Relaxed surfaces of SbLi5Cs2Te2 (I4/mmm)

Miller indices refer to the conventional cell with roughly a = 4.7 Å, c = 22.8 Å. A slab's termination, or an adsorbate's site, needn't be the most stable one. Unless it was free, the lattice is the bulk crystal's, which may come from another functional.

A (001) slab (2 Cs, 5 Li, 1 Sb and 2 Te atoms), relaxed in r2SCAN+rVV10:
10
Lattice="4.7449 0 0 0 4.7449 0 0 0 25.0792" pbc="T T F"
Cs 0 0 7.9
Te 2.372 2.372 9.411
Li 2.372 0 10.911
Li 0 2.372 10.911
Sb 0 0 12.54
Li 2.372 2.372 12.54
Li 2.372 0 14.168
Li 0 2.372 14.168
Te 2.372 2.372 15.668
Cs 0 0 17.179

A (001) slab (4 Cs, 10 Li, 2 Sb and 4 Te atoms), relaxed in r2SCAN+rVV10 with the first 12 atoms held:
20
Lattice="4.7449 0 0 0 4.7449 0 0 0 36.2713" pbc="T T F"
Sb 0 0 12.54
Li 2.372 2.372 12.54
Li 2.372 0 14.062
Li 0 2.372 14.062
Te 2.372 2.372 15.483
Cs 0 0 16.889
Cs 2.372 2.372 19.382
Te 0 0 20.788
Li 2.372 0 22.209
Li 0 2.372 22.209
Li 0 0 23.732
Sb 2.372 2.372 23.732
Cs 0 0 7.865
Te 2.372 2.372 9.382
Li 2.372 0 10.884
Li 0 2.372 10.884
Li 2.372 0 25.387
Li 0 2.372 25.387
Te 0 0 26.889
Cs 2.372 2.372 28.406
